Trigonal CaSn2 from first principles

CaSn2 was built from SrSn2 (P-3m1; itself a constructed crystal) by replacing Sr by Ca.

How was it computed?
PBEsol: plane-wave DFT (our DFT code), gave the structure
HSE06: hybrid DFT (our DFT code), relaxed for itself
PET-MAD-S 1.6: machine-learned potential, relaxed for itself

Computing times, on virtual CPUs of a shared AMD EPYC server
Method | k-points | One run
PBEsol (our DFT code) | 9×9×7 | 19 s on 1 CPU
r2SCAN (our DFT code) | 9×9×7 | 16 s on 1 CPU
HSE06 (our DFT code) | 9×9×7 | 42 s on 4 CPUs
PET-MAD-S 1.6 | n/a | under 1 s on 1 CPU
One run is the wall time to compute the 3-atom cell from scratch, at fixed geometry with those k-points, plus any analysis of its bands, orbitals and charges, which differs between methods.

What does the calculation predict?
Property | Method and value
Formation energy (eV/atom) | PBEsol gives −0.471, HSE06 gives −0.429, PET-MAD-S 1.6 gives −0.501
Volume per atom (Å³) | PBEsol gives 29.36, HSE06 gives 30.57, PET-MAD-S 1.6 gives 30.00
Bulk modulus (GPa) | PBEsol gives 40, PET-MAD-S 1.6 gives 43
Shear modulus (GPa) | PBEsol gives 19, PET-MAD-S 1.6 gives 25
Debye temperature from elasticity (K) | PBEsol gives 203, PET-MAD-S 1.6 gives 234
Highest TO phonon at Γ (cm⁻¹) | PBEsol gives 160, HSE06 gives 167, PET-MAD-S 1.6 gives 172

It has no band gap in PBEsol. It has none in HSE06 either. Local-orbital vdW-DF2 in the program SIESTA disagrees on the volume per atom, giving 34.02 Å³.

What is known of its stability?
At 0 K, PBEsol finds no imaginary vibration at the zone centre.

Where are the atoms?
The crystal is trigonal (P-3m1). Its primitive cell in JSON:
{"lattice_angstrom": [[4.4726, 0.0, 0.0], [-2.2363, 3.8734, 0.0], [0.0, 0.0, 5.0838]], "species": ["Ca", "Sn", "Sn"], "fractional": [[0.0, 0.0, 0.0], [0.3333, 0.6667, 0.373], [0.6667, 0.3333, 0.627]]}